Relaxed structures from a DFT study of gaseous SiH3(hmds); name: (bis(trimethylsilyl)amino)silane

They can include metastable forms and fragments. An ion may have rearranged or come apart. Learned potentials proposed many of the starting structures.

The neutral form of SiH3(hmds) (6 C, 21 H, 1 N and 3 Si atoms, singlet), relaxed in ωB97X-D3(BJ):
31
pbc="F F F"
Si -0.988 -0.914 -1.965
H 0.035 -1.736 -2.667
H -1.359 0.199 -2.878
H -2.192 -1.765 -1.771
C 1.012 2.054 -1.676
Si -0.239 1.484 -0.406
C 0.338 2.054 1.281
C -1.893 2.3 -0.724
N -0.398 -0.254 -0.484
Si 0.288 -1.362 0.676
C -0.179 -3.111 0.192
C -0.372 -1.078 2.404
C 2.155 -1.231 0.669
H 1.117 3.152 -1.661
H 0.72 1.758 -2.695
H 2.002 1.616 -1.467
H 1.274 1.58 1.609
H 0.521 3.14 1.224
H -0.427 1.887 2.054
H -1.8 3.394 -0.627
H -2.283 2.086 -1.73
H -2.639 1.958 0.011
H 0.196 -3.398 -0.802
H 0.265 -3.805 0.924
H -1.269 -3.265 0.205
H 0.048 -0.185 2.886
H -1.469 -0.981 2.393
H -0.118 -1.946 3.035
H 2.55 -1.472 -0.331
H 2.601 -1.938 1.389
H 2.503 -0.221 0.933

The cation of SiH3(hmds) (6 C, 21 H, 1 N and 3 Si atoms, charge +1, doublet), relaxed in ωB97X-D3(BJ):
31
pbc="F F F"
Si 1.19 -1.645 -1.33
H 0.242 -2.25 -2.287
H 1.787 -2.64 -0.424
H 2.218 -0.808 -1.985
C 2.011 -0.448 1.868
Si 0.215 -0.718 1.456
C -0.876 0.511 2.307
C -0.395 -2.451 1.726
N 0.211 -0.489 -0.359
Si -0.491 0.953 -1.246
C -0.395 0.617 -3.067
C 0.669 2.312 -0.724
C -2.253 1.163 -0.71
H 2.123 -0.556 2.959
H 2.681 -1.178 1.391
H 2.338 0.567 1.597
H -1.943 0.323 2.121
H -0.708 0.387 3.391
H -0.646 1.557 2.063
H 0.271 -3.223 1.316
H -0.467 -2.614 2.814
H -1.404 -2.59 1.307
H 0.627 0.448 -3.437
H -1.03 -0.229 -3.372
H -0.779 1.511 -3.585
H 0.653 2.498 0.359
H 1.702 2.099 -1.035
H 0.351 3.239 -1.231
H -2.752 1.797 -1.462
H -2.792 0.203 -0.687
H -2.359 1.655 0.265

The neutral form of SiH2(hmds) (6 C, 20 H, 1 N and 3 Si atoms, doublet), relaxed in ωB97X-D3(BJ):
30
pbc="F F F"
Si 2.208 0.692 1.072
H 3.107 1.324 0.058
H 1.897 1.725 2.109
C -1.297 2.229 0.902
Si -0.767 0.468 1.236
C -0.506 0.213 3.071
C -2.144 -0.695 0.731
N 0.725 0.146 0.36
Si 0.719 -0.598 -1.229
C 0.178 -2.388 -1.148
C 2.446 -0.588 -1.95
C -0.393 0.375 -2.377
H -1.499 2.383 -0.17
H -0.507 2.936 1.202
H -2.212 2.482 1.462
H -1.475 0.295 3.59
H -0.101 -0.792 3.274
H 0.175 0.952 3.516
H -1.922 -1.733 1.022
H -2.378 -0.677 -0.342
H -3.054 -0.386 1.273
H 0.341 -2.863 -2.13
H 0.78 -2.937 -0.406
H -0.881 -2.513 -0.888
H 3.178 -1.085 -1.293
H 2.812 0.428 -2.158
H 2.426 -1.143 -2.902
H -0.384 -0.072 -3.384
H -0.033 1.413 -2.465
H -1.438 0.409 -2.036

The cation of SiH2(hmds) (6 C, 20 H, 1 N and 3 Si atoms, charge +1, singlet), relaxed in ωB97X-D3(BJ):
30
pbc="F F F"
Si 2.14 0.328 1.174
H 3.42 -0.027 0.548
H 2.191 0.891 2.53
C -1.376 2.206 0.627
Si -0.859 0.53 1.227
C -0.535 0.576 3.062
C -2.086 -0.809 0.855
N 0.727 0.11 0.399
Si 0.699 -0.554 -1.314
C 0.307 -2.364 -1.209
C 2.4 -0.311 -2.035
C -0.532 0.422 -2.298
H -1.636 2.226 -0.44
H -0.59 2.956 0.806
H -2.268 2.524 1.193
H -1.515 0.66 3.56
H -0.064 -0.343 3.444
H 0.057 1.445 3.388
H -1.749 -1.787 1.231
H -2.336 -0.908 -0.21
H -3.019 -0.557 1.386
H 0.401 -2.802 -2.216
H 1.019 -2.891 -0.555
H -0.71 -2.571 -0.85
H 3.164 -0.976 -1.607
H 2.756 0.73 -1.973
H 2.333 -0.559 -3.107
H -0.51 0.034 -3.33
H -0.263 1.488 -2.344
H -1.566 0.334 -1.94

The anion of SiH2(hmds) (6 C, 20 H, 1 N and 3 Si atoms, charge -1, singlet), relaxed in ωB97X-D3(BJ):
30
pbc="F F F"
Si 1.772 -0.581 -1.85
H 1.304 0.594 -2.748
H 1.08 -1.659 -2.708
C -1.633 -0.568 -2.643
Si -1.116 0.05 -0.947
C -2.461 -0.626 0.209
C -1.309 1.928 -0.947
N 0.467 -0.415 -0.504
Si 1.186 -0.199 1.033
C 2.279 1.334 1.117
C -0.077 0.041 2.424
C 2.214 -1.687 1.55
H -1.572 -1.667 -2.692
H -2.677 -0.264 -2.838
H -0.985 -0.166 -3.434
H -2.513 -0.101 1.174
H -2.296 -1.698 0.411
H -3.443 -0.522 -0.283
H -2.32 2.24 -1.263
H -0.574 2.371 -1.638
H -1.121 2.341 0.059
H 1.684 2.238 0.899
H 3.08 1.265 0.365
H 2.733 1.45 2.117
H -0.713 0.927 2.266
H 0.478 0.192 3.366
H -0.731 -0.835 2.553
H 2.679 -1.525 2.538
H 1.58 -2.588 1.607
H 3.004 -1.871 0.806
